Relaxed surfaces of Y5Rh4 (Pnma)

Miller indices refer to the conventional cell with roughly a = 7.2 Å, b = 14.6 Å, c = 7.5 Å. A slab's termination, or an adsorbate's site, needn't be the most stable one. Unless it was free, the lattice is the bulk crystal's, which may come from another functional.

A (010) slab (16 Rh and 20 Y atoms), relaxed in r2SCAN:
36
Lattice="7.3227 0 0 0 7.4802 0 0 0 28.6028" pbc="T T F"
Rh 1.271 3.752 7.945
Rh 4.933 7.468 7.945
Y 2.585 1.352 8.725
Y 6.246 2.388 8.725
Y 3.611 5.113 8.658
Y 7.272 6.107 8.658
Rh 0.353 0.868 10.598
Rh 4.014 2.872 10.598
Y 1.287 3.785 10.708
Rh 5.864 4.767 10.711
Rh 2.202 6.453 10.711
Y 4.949 7.435 10.708
Y 2.471 1.261 12.55
Y 6.133 2.479 12.55
Y 3.615 5.084 12.952
Y 7.276 6.137 12.952
Rh 4.98 0.265 13.759
Rh 1.318 3.476 13.759
Rh 6.004 4.005 14.844
Rh 2.343 7.216 14.844
Y 0.047 1.344 15.65
Y 3.708 2.396 15.65
Y 1.19 5.001 16.053
Y 4.851 6.219 16.053
Y 2.374 0.045 17.895
Rh 5.12 1.027 17.892
Rh 1.459 2.713 17.892
Y 6.035 3.695 17.895
Rh 3.308 4.608 18.005
Rh 6.97 6.612 18.005
Y 0.05 1.373 19.945
Y 3.712 2.367 19.945
Y 1.077 5.092 19.878
Y 4.738 6.128 19.878
Rh 2.39 0.012 20.657
Rh 6.051 3.728 20.657

A (001) slab (32 Rh and 40 Y atoms), relaxed in r2SCAN:
72
Lattice="7.3227 0 0 0 14.4515 0 0 0 29.2062" pbc="T T F"
Y 0.507 1.19 7.927
Y 0.507 6.036 7.927
Y 4.706 8.89 8.046
Y 4.706 12.787 8.046
Rh 2.343 3.613 8.159
Y 1.294 10.839 8.425
Y 5.134 3.613 8.534
Rh 2.288 8.031 9.019
Rh 2.288 13.647 9.019
Rh 5.36 0.648 9.199
Rh 5.36 6.578 9.199
Rh 0.291 3.613 9.682
Rh 3.656 10.839 9.722
Rh 6.217 10.839 9.687
Y 2.8 1.776 10.235
Y 2.8 5.449 10.235
Y 0.05 8.392 10.54
Y 0.05 13.286 10.54
Rh 1.369 10.839 11.425
Y 6.251 1.85 11.467
Y 6.251 5.376 11.467
Y 3.634 8.577 11.464
Y 3.634 13.1 11.464
Rh 4.084 3.613 12.105
Rh 1.471 0.619 12.51
Rh 1.471 6.606 12.51
Y 5.986 10.839 12.516
Y 1.446 3.613 12.813
Rh 6.028 7.756 13.052
Rh 6.028 13.921 13.052
Rh 3.325 10.839 13.426
Rh 6.092 3.613 13.873
Y 1.168 9.04 13.986
Y 1.168 12.638 13.986
Y 3.755 1.316 14.095
Y 3.755 5.91 14.095
Y 0.094 1.316 15.111
Y 0.094 5.91 15.111
Y 4.829 9.04 15.221
Y 4.829 12.638 15.221
Rh 2.431 3.613 15.333
Rh 6.987 10.839 15.78
Rh 2.366 7.756 16.154
Rh 2.366 13.921 16.154
Y 5.107 3.613 16.393
Rh 5.132 0.619 16.696
Rh 5.132 6.606 16.696
Y 2.325 10.839 16.69
Rh 0.423 3.613 17.101
Y 2.589 1.85 17.739
Y 2.589 5.376 17.739
Y 7.296 8.577 17.742
Y 7.296 13.1 17.742
Rh 5.03 10.839 17.782
Y 3.712 8.392 18.666
Y 3.712 13.286 18.666
Y 6.461 1.776 18.971
Y 6.461 5.449 18.971
Rh 3.952 3.613 19.525
Rh 2.555 10.839 19.519
Rh 7.318 10.839 19.484
Rh 1.699 0.648 20.008
Rh 1.699 6.578 20.008
Rh 5.95 8.031 20.187
Rh 5.95 13.647 20.187
Y 1.473 3.613 20.672
Y 4.956 10.839 20.781
Rh 6.004 3.613 21.048
Y 1.044 8.89 21.16
Y 1.044 12.787 21.16
Y 4.169 1.19 21.279
Y 4.169 6.036 21.279

A (100) slab (32 Rh and 40 Y atoms), relaxed in r2SCAN:
72
Lattice="7.4802 0 0 0 14.4515 0 0 0 30.6083" pbc="T T F"
Rh 4.26 3.613 8.03
Y 2.317 1.558 8.325
Y 2.317 5.668 8.325
Y 7.219 10.839 8.962
Y 6.132 1.751 9.149
Y 6.132 5.475 9.149
Rh 0.498 7.598 9.534
Rh 0.498 14.079 9.534
Rh 0.982 3.613 9.601
Y 2.69 9.01 10.263
Y 2.69 12.667 10.263
Rh 3.867 0.719 10.53
Rh 3.867 6.507 10.53
Rh 5.044 10.839 10.458
Y 3.657 3.613 10.601
Rh 6.575 3.613 11.413
Rh 0.765 10.839 11.412
Y 6.182 8.505 11.484
Y 6.182 13.172 11.484
Y 1.28 1.33 11.75
Y 1.28 5.895 11.75
Rh 3.537 7.867 12.923
Y 3.889 10.839 12.92
Rh 3.537 13.811 12.923
Y 5.003 1.739 12.975
Y 5.003 5.486 12.975
Rh 2.66 3.613 13.331
Rh 6.551 10.839 13.584
Y 1.255 9.008 13.941
Y 1.255 12.669 13.941
Rh 7.254 0.583 14.081
Y 0.076 3.613 14.132
Rh 7.254 6.643 14.081
Rh 4.612 3.613 15.136
Y 5.13 8.569 15.195
Y 5.13 13.108 15.195
Y 2.35 1.343 15.413
Y 2.35 5.883 15.413
Rh 2.869 10.839 15.473
Rh 0.226 7.808 16.527
Y 7.404 10.839 16.476
Rh 0.226 13.869 16.527
Y 6.226 1.782 16.667
Y 6.226 5.444 16.667
Rh 0.929 3.613 17.024
Rh 4.821 10.839 17.278
Y 2.477 8.965 17.634
Y 2.477 12.712 17.634
Rh 3.944 0.641 17.685
Y 3.591 3.613 17.688
Rh 3.944 6.585 17.685
Y 6.201 8.556 18.858
Y 6.201 13.121 18.858
Y 1.298 1.279 19.124
Y 1.298 5.947 19.124
Rh 6.715 3.613 19.196
Rh 0.906 10.839 19.196
Y 3.823 10.839 20.007
Rh 3.613 7.944 20.078
Rh 3.613 13.733 20.078
Rh 2.436 3.613 20.15
Y 4.791 1.784 20.345
Y 4.791 5.442 20.345
Rh 6.498 10.839 21.007
Rh 6.982 0.372 21.074
Rh 6.982 6.854 21.074
Y 1.348 8.977 21.46
Y 1.348 12.7 21.46
Y 0.261 3.613 21.646
Y 5.164 8.784 22.283
Y 5.164 12.893 22.283
Rh 3.22 10.839 22.579

A (101) slab (32 Rh and 40 Y atoms), relaxed in r2SCAN:
72
Lattice="10.4679 0 0 0 14.4515 0 0 0 26.338" pbc="T T F"
Y 1.197 8.45 8.893
Rh 2.822 10.839 8.927
Rh 5.844 10.839 8.932
Y 1.197 13.227 8.893
Y 8.07 9.138 9.011
Y 8.07 12.539 9.011
Y 6.129 1.116 9.139
Y 6.129 6.11 9.139
Rh 10.295 10.839 9.194
Y 8.733 3.613 9.287
Y 3.637 3.613 9.406
Rh 3.383 0.799 9.642
Rh 3.383 6.427 9.642
Rh 8.915 0.659 9.716
Rh 8.915 6.567 9.716
Rh 6.159 3.613 10.437
Y 4.303 8.975 10.462
Y 4.303 12.702 10.462
Y 0.897 1.756 10.671
Y 0.897 5.47 10.671
Rh 6.712 7.802 11.293
Rh 6.712 13.875 11.293
Y 1.614 10.839 11.425
Y 6.732 10.839 11.611
Rh 9.324 10.839 11.646
Rh 1.867 7.789 11.745
Rh 1.867 13.888 11.745
Rh 2.456 3.613 12.133
Y 9.557 8.315 12.143
Y 9.557 13.362 12.143
Y 4.266 1.351 12.212
Y 7.86 1.838 12.179
Y 7.86 5.388 12.179
Y 4.266 5.875 12.212
Rh 10.118 3.613 12.256
Rh 4.434 10.839 13.061
Rh 6.034 3.613 13.277
Y 6.202 8.577 14.126
Rh 0.35 10.839 14.082
Y 6.202 13.1 14.126
Y 0.911 1.089 14.195
Y 0.911 6.137 14.195
Y 2.608 9.064 14.159
Rh 8.012 10.839 14.205
Y 2.608 12.613 14.159
Rh 8.601 0.563 14.593
Rh 8.601 6.662 14.593
Rh 1.144 3.613 14.692
Y 3.736 3.613 14.727
Y 8.854 3.613 14.913
Rh 3.756 0.576 15.045
Rh 3.756 6.649 15.045
Y 9.57 8.981 15.667
Y 9.57 12.696 15.667
Y 6.164 1.749 15.876
Y 6.164 5.477 15.876
Rh 4.309 10.839 15.901
Rh 1.553 7.885 16.622
Rh 1.553 13.793 16.622
Rh 7.085 8.025 16.696
Rh 7.085 13.652 16.696
Y 6.831 10.839 16.932
Rh 0.173 3.613 17.144
Y 1.735 10.839 17.051
Y 4.339 8.342 17.199
Y 4.339 13.335 17.199
Y 2.397 1.913 17.327
Y 2.397 5.313 17.327
Y 9.271 1.225 17.445
Rh 4.624 3.613 17.406
Rh 7.646 3.613 17.411
Y 9.271 6.001 17.445

A (011) slab (32 Rh and 40 Y atoms), relaxed in r2SCAN with the first 30 atoms held:
72
Lattice="7.3227 0 0 0 16.2727 0 0 0 27.8994" pbc="T T F"
Y 7.28 0.57 11.489
Y 3.704 8.706 11.489
Y 4.974 3.169 11.56
Y 6.01 11.306 11.56
Y 2.475 5.431 11.906
Y 1.186 13.567 11.906
Rh 0.331 3.552 12.3
Rh 3.33 11.689 12.3
Y 6.136 5.99 12.987
Y 4.848 14.127 12.987
Rh 4.969 0.619 13.243
Rh 6.015 8.755 13.243
Rh 1.307 7.518 13.35
Rh 2.354 15.654 13.35
Y 2.475 2.146 13.606
Y 1.186 10.282 13.606
Rh 3.993 4.584 14.293
Rh 6.991 12.72 14.293
Y 6.136 2.705 14.687
Y 4.848 10.842 14.687
Y 1.313 4.967 15.033
Y 2.349 13.103 15.033
Y 3.619 7.566 15.104
Y 0.043 15.703 15.104
Rh 5.923 5.431 15.929
Rh 5.061 13.567 15.929
Y 7.28 8.051 16.04
Y 3.704 16.187 16.04
Rh 1.307 2.121 16.144
Rh 2.354 10.257 16.144
Y 1.975 1.271 8.124
Y 1.687 9.407 8.124
Y 5.022 7.995 8.29
Y 5.962 16.132 8.29
Y 3.594 4.591 8.66
Y 0.068 12.727 8.66
Rh 4.455 2.038 8.936
Rh 6.53 10.174 8.936
Rh 7.012 2.244 9.423
Y 0.057 4.911 9.422
Rh 2.356 6.988 9.403
Rh 3.972 10.38 9.423
Y 3.605 13.047 9.422
Rh 1.306 15.125 9.403
Rh 2.196 2.875 10.428
Rh 5.073 6.249 10.379
Rh 1.466 11.011 10.428
Rh 5.911 14.385 10.379
Y 3.543 0.077 10.795
Y 0.118 8.213 10.795
Y 3.684 3.513 17.085
Y 7.3 11.65 17.085
Rh 2.527 6.144 17.23
Rh 1.135 14.28 17.23
Rh 5.887 1.25 17.301
Rh 5.098 9.387 17.301
Y 7.169 3.844 18.057
Y 3.815 11.98 18.057
Y 5.137 6.536 18.307
Y 5.847 14.673 18.307
Y 1.093 0.62 18.496
Y 2.568 8.757 18.496
Rh 0.467 6.938 18.666
Rh 3.194 15.075 18.666
Rh 2.187 2.889 19.324
Rh 1.474 11.026 19.324
Rh 4.751 4.172 19.595
Rh 6.233 12.309 19.595
Y 4.426 1.364 19.685
Y 6.558 9.5 19.685
Y 2.297 5.392 20.099
Y 1.365 13.528 20.099

A (121) slab (48 Rh and 60 Y atoms), relaxed in r2SCAN:
108
Lattice="10.4679 0 0 -0.2228 17.843 0 0 0 29.4373" pbc="T T F"
Y 3.274 11.029 7.666
Y 5.938 13.121 8.659
Y 4.08 7.76 8.821
Y 7.856 8.37 8.766
Rh 5.542 10.416 8.872
Y 1.722 1.425 9.128
Rh 3.005 13.222 9.105
Y 0.3 12.098 9.391
Y 9.121 3.194 9.683
Rh 2.108 9.472 9.677
Rh 8.651 13.929 9.938
Y 7.544 16.472 9.858
Y 0.53 15.692 9.955
Y 0.661 6.644 10.139
Rh 9.962 9.505 10.086
Rh 9.975 0.503 10.249
Rh 8.483 5.904 10.258
Rh 3.226 5.515 10.355
Rh 1.284 3.627 10.657
Rh 5.925 8.693 10.801
Y 7.65 11.154 10.872
Y 3.89 11.426 11.032
Rh 5.285 17.628 11.114
Rh 2.549 17.72 11.061
Y 4.389 2.618 11.187
Y 3.99 15.086 11.154
Y 5.844 5.984 11.438
Rh 6.376 13.662 11.358
Rh 1.504 13.496 11.501
Rh 7.119 3.654 11.575
Y 3.227 8.104 11.941
Y 8.599 8.022 12.032
Y 7.733 1.142 12.233
Rh 9.342 16.599 12.246
Y 0.956 1.543 12.51
Y 0.648 10.268 12.587
Y 9.344 13.692 12.642
Y 9.395 4.786 12.866
Y 2.477 5.011 12.986
Rh 0.665 7.377 13.058
Y 6.683 15.882 13.159
Y 1.403 16.015 13.238
Rh 8.381 10.617 13.5
Y 4.348 0.111 13.656
Y 5.911 9.034 13.733
Rh 3.498 10.415 13.807
Y 6.01 12.563 14.025
Rh 3.313 2.632 14.133
Rh 4.748 6.44 14.162
Rh 7.421 6.453 14.215
Y 2.37 12.93 14.162
Rh 4.166 15.1 14.152
Y 6.084 3.583 14.294
Rh 8.82 2.488 14.48
Rh 6.771 0.582 14.958
Y 9.284 17.329 15.143
Rh 7.947 14.459 15.222
Rh 1.809 0.437 15.304
Rh 0.734 5.812 15.285
Y 2.53 7.983 15.276
Rh 0.151 14.473 15.276
Y 9.358 8.349 15.412
Rh 1.402 10.497 15.631
Y 9.457 11.878 15.705
Y 0.774 2.958 15.781
Rh 6.987 10.295 15.937
Y 3.497 4.897 16.199
Y 8.684 5.03 16.279
Rh 4.235 13.535 16.38
Y 2.423 15.901 16.452
Y 5.973 16.126 16.571
Y 6.024 7.22 16.796
Y 4.252 10.644 16.85
Y 4.167 1.526 16.928
Y 7.858 1.927 17.204
Rh 6.026 4.313 17.191
Y 6.769 12.89 17.405
Y 1.673 12.809 17.496
Rh 3.396 7.416 17.937
Rh 8.249 17.258 17.863
Y 9.523 14.928 18
Rh 8.991 7.25 18.079
Y 0.734 0.451 18.251
Rh 10.083 3.284 18.323
Y 0.91 5.826 18.284
Rh 2.351 3.192 18.376
Y 1.009 9.486 18.406
Y 7.717 9.759 18.565
Rh 9.443 12.219 18.637
Rh 3.616 17.285 18.78
Rh 1.674 15.397 19.083
Rh 5.616 2.567 19.188
Rh 6.884 15.008 19.179
Y 4.239 14.269 19.299
Rh 5.406 11.407 19.351
Y 4.37 5.22 19.483
Rh 6.716 6.983 19.499
Y 7.824 4.441 19.579
Rh 2.792 11.44 19.76
Y 6.246 17.718 19.755
Y 4.6 8.814 20.047
Y 3.4 1.644 20.31
Rh 1.894 7.691 20.333
Rh 9.826 10.496 20.565
Y 0.82 13.152 20.616
Y 7.512 12.542 20.671
Y 9.43 7.791 20.778
Y 1.626 9.883 21.772

A (120) slab (32 Rh and 40 Y atoms), relaxed in r2SCAN:
72
Lattice="7.4802 0 0 0 20.5751 0 0 0 25.121" pbc="T T F"
Y 2.383 4.903 7.692
Rh 1.07 2.524 7.824
Y 1.104 20.115 7.886
Y 3.917 1.779 8.028
Y 2.711 9.039 8.455
Rh 0.851 6.799 8.575
Y 5.137 19.007 8.662
Rh 6.519 1.077 8.941
Y 6.499 4.387 8.94
Rh 2.598 12.058 8.929
Y 0.023 11.331 9
Rh 4.31 16.255 9.029
Rh 0.062 17.707 8.955
Y 1.527 14.62 9.203
Y 6.14 8.091 9.443
Rh 3.748 6.639 9.537
Y 4.895 13.599 9.506
Rh 4.765 10.64 9.762
Rh 3.865 3.849 9.854
Rh 3.014 20.498 9.937
Y 1.504 2.294 10.434
Y 2.475 17.668 10.443
Rh 1.054 9.319 10.637
Rh 7.235 13.409 11.032
Y 6.165 16.517 11.045
Y 0.009 19.774 10.969
Y 1.382 6.113 11.074
Y 5.188 1.737 11.286
Rh 3.451 15.002 11.398
Rh 4.773 19.208 11.545
Y 3.687 8.69 11.63
Y 2.364 11.959 11.632
Y 4.946 5.514 11.945
Rh 7.197 3.855 11.984
Y 6.315 10.828 12.093
Rh 6.646 7.944 12.229
Rh 0.834 17.844 12.892
Y 1.165 14.959 13.028
Rh 0.283 1.357 13.137
Y 2.534 20.273 13.176
Y 5.116 13.829 13.489
Y 3.793 17.097 13.491
Rh 2.707 6.579 13.576
Rh 4.029 10.785 13.723
Y 2.292 3.475 13.835
Y 6.098 19.675 14.047
Y 1.315 9.27 14.076
Rh 0.245 12.378 14.089
Y 7.472 6.014 14.152
Rh 6.426 16.468 14.484
Y 5.976 2.918 14.687
Y 5.006 8.119 14.678
Rh 4.466 5.29 15.184
Rh 3.615 1.363 15.267
Rh 2.715 15.147 15.359
Y 2.585 12.189 15.615
Rh 3.732 19.149 15.584
Y 1.34 17.696 15.678
Y 5.953 11.167 15.918
Rh 3.171 9.532 16.092
Y 7.457 14.457 16.121
Y 0.981 0.825 16.181
Rh 0.962 4.135 16.18
Rh 7.418 8.08 16.166
Rh 4.882 13.729 16.192
Y 2.343 6.78 16.459
Rh 6.629 18.988 16.546
Y 4.77 16.748 16.666
Y 3.563 3.434 17.093
Y 6.376 5.672 17.235
Rh 6.411 2.688 17.297
Y 5.097 0.309 17.429
